Relaxed surfaces of Mg3Ba2Cs2C6O18 (R-3)

Miller indices refer to the conventional cell with roughly a = 5.1 Å, c = 57.1 Å. A slab's termination, or an adsorbate's site, needn't be the most stable one. Unless it was free, the lattice is the bulk crystal's, which may come from another functional.

A (0001) slab (2 Ba, 6 C, 2 Cs, 3 Mg and 18 O atoms), relaxed in r2SCAN:
31
Lattice="5.0842 0 0 -2.5421 4.4031 0 0 0 32.6887" pbc="T T F"
Cs 0 0 8.179
O -1.115 2.299 9.609
O 1.109 2.288 9.609
C 0 2.935 9.65
O 0.006 4.22 9.609
Mg 2.542 1.468 10.854
C 0 0 12.058
O 1.125 0.619 12.094
O 3.986 0.665 12.094
O 2.515 3.119 12.094
Ba 0 2.935 13.573
O 1.545 0.655 15.12
O 3.744 1.011 15.12
O 2.337 2.737 15.12
C 2.542 1.468 15.153
Mg 0 0 16.344
C 0 2.935 17.536
O 0.205 1.666 17.569
O -1.202 3.392 17.569
O 0.997 3.748 17.569
Ba 2.542 1.468 19.116
C 0 0 20.631
O 0.027 1.284 20.595
O -1.444 3.738 20.595
O 1.417 3.785 20.595
Mg 0 2.935 21.835
C 2.542 1.468 23.039
O 2.536 0.183 23.08
O 1.433 2.115 23.08
O 3.657 2.104 23.08
Cs 0 0 24.51

A (0001) slab (4 Ba, 12 C, 4 Cs, 6 Mg and 36 O atoms), relaxed in r2SCAN with the first 32 atoms held:
62
Lattice="5.0842 0 0 -2.5421 4.4031 0 0 0 51.7281" pbc="T T F"
Mg 0 0 16.344
C 0 2.935 17.536
O 0.205 1.666 17.569
O -1.202 3.392 17.569
O 0.997 3.748 17.569
Ba 2.542 1.468 19.117
C 0 0 20.63
O 0.027 1.284 20.595
O -1.444 3.738 20.595
O 1.417 3.784 20.595
Mg 0 2.935 21.834
C 2.542 1.468 23.041
O 2.536 0.183 23.08
O 1.433 2.115 23.08
O 3.657 2.105 23.08
Cs 0 0 24.499
Cs 0 2.935 27.229
O 1.427 0.831 28.648
O 3.651 0.82 28.648
O 2.548 2.752 28.648
C 2.542 1.468 28.688
Mg 0 0 29.894
O -0.027 1.652 31.133
C 0 2.935 31.098
O -1.099 3.6 31.133
O 1.125 3.554 31.133
Ba 2.542 1.468 32.611
C 0 0 34.192
O -0.205 1.269 34.159
O 1.545 3.591 34.159
O -1.34 3.946 34.159
Mg 0 2.935 35.384
Cs 0 0 8.179
O -1.115 2.299 9.609
O 1.109 2.288 9.609
C 0 2.935 9.65
O 0.006 4.22 9.609
Mg 2.542 1.468 10.854
C 0 0 12.058
O 1.125 0.619 12.094
O 3.986 0.665 12.094
O 2.515 3.119 12.094
Ba 0 2.935 13.573
O 1.545 0.655 15.12
O 3.744 1.011 15.12
O 2.337 2.737 15.12
C 2.542 1.468 15.153
O 2.747 0.198 36.608
C 2.542 1.468 36.575
O 1.34 1.925 36.608
O 3.539 2.28 36.608
Ba 0 0 38.155
O -1.125 2.317 39.635
O 1.098 2.27 39.635
O 0.027 4.219 39.635
C 0 2.935 39.67
Mg 2.542 1.468 40.874
C 0 0 42.079
O 1.115 0.637 42.119
O 3.975 0.648 42.119
O 2.536 3.119 42.119
Cs 0 2.935 43.549
